Relaxed crystal structures

La5Ag3 (P4/mmm), relaxed in r2SCAN:
{"group": "P4/mmm", "cell": {"a": 3.83, "c": 16.703}, "sites": [["La", "1a", 0, 0, 0], ["La", "2g", 0, 0, 0.2257], ["La", "2h", 0.5, 0.5, 0.3878], ["Ag", "1b", 0, 0, 0.5], ["Ag", "2h", 0.5, 0.5, 0.1162]]}

La5Ag3 (I4/mcm), relaxed in r2SCAN:
{"group": "I4/mcm", "cell": {"a": 7.81, "c": 16.199}, "sites": [["La", "4c", 0, 0, 0], ["La", "16l", 0.1632, 0.6632, 0.1531], ["Ag", "4a", 0, 0, 0.25], ["Ag", "8h", 0.3732, 0.8732, 0]]}
